Relaxed crystal structures

HfZr4N6 (Cmcm), relaxed in r2SCAN:
{"group": "Cmcm", "cell": {"a": 3.131, "b": 10.631, "c": 16.118}, "sites": [["Hf", "4c", 0, 0.1444, 0.25], ["Zr", "8f", 0, 0.1042, 0.6387], ["Zr", "8f", 0, 0.3656, 0.547], ["N", "4a", 0, 0, 0], ["N", "4c", 0, 0.7897, 0.25], ["N", "8f", 0, 0.2712, 0.0852], ["N", "8f", 0, 0.4573, 0.6678]]}

HfZr4N6 (C2/m), relaxed in r2SCAN:
{"group": "C2/m", "cell": {"a": 5.582, "b": 9.623, "c": 5.552, "beta": 109.38}, "sites": [["Hf", "2c", 0, 0, 0.5], ["Zr", "4h", 0, 0.6597, 0.5], ["Zr", "4g", 0, 0.167, 0], ["N", "4i", 0.2333, 0, 0.2584], ["N", "8j", 0.2646, 0.327, 0.2617]]}

HfZr4N6 (C2/m), relaxed in PBEsol:
{"group": "C2/m", "cell": {"a": 5.543, "b": 9.554, "c": 5.514, "beta": 109.37}, "sites": [["Hf", "2c", 0, 0, 0.5], ["Zr", "4h", 0, 0.6601, 0.5], ["Zr", "4g", 0, 0.1676, 0], ["N", "4i", 0.235, 0, 0.2571], ["N", "8j", 0.2627, 0.3276, 0.2605]]}

HfZr4N6 (Cmcm), relaxed in PBEsol:
{"group": "Cmcm", "cell": {"a": 3.122, "b": 10.547, "c": 15.939}, "sites": [["Hf", "4c", 0, 0.1483, 0.25], ["Zr", "8f", 0, 0.1012, 0.6378], ["Zr", "8f", 0, 0.3648, 0.5463], ["N", "4a", 0, 0, 0], ["N", "4c", 0, 0.7924, 0.25], ["N", "8f", 0, 0.2709, 0.0866], ["N", "8f", 0, 0.4565, 0.6683]]}

Zr3TaN4 (R-3m), relaxed in r2SCAN:
{"group": "R-3m", "cell": {"a": 3.209, "c": 31.36}, "sites": [["Zr", "3a", 0, 0, 0], ["Zr", "6c", 0, 0, 0.2482], ["Ta", "3b", 0, 0, 0.5], ["N", "6c", 0, 0, 0.1284], ["N", "6c", 0, 0, 0.3762]]}

Zr3TaN4 (P-6m2), relaxed in r2SCAN:
{"group": "P-6m2", "cell": {"a": 3.146, "c": 10.873}, "sites": [["Ta", "1e", "2/3", "1/3", 0], ["Zr", "2g", 0, 0, 0.2509], ["Zr", "1d", "1/3", "2/3", 0.5], ["N", "2h", "1/3", "2/3", 0.1202], ["N", "2i", "2/3", "1/3", 0.3693]]}

Zr4TiN5 (I4/m), relaxed in r2SCAN:
{"group": "I4/m", "cell": {"a": 7.156, "c": 4.533}, "sites": [["Zr", "8h", 0.2012, 0.398, 0], ["Ti", "2a", 0, 0, 0], ["N", "2b", 0, 0, 0.5], ["N", "8h", 0.0984, 0.7056, 0]]}
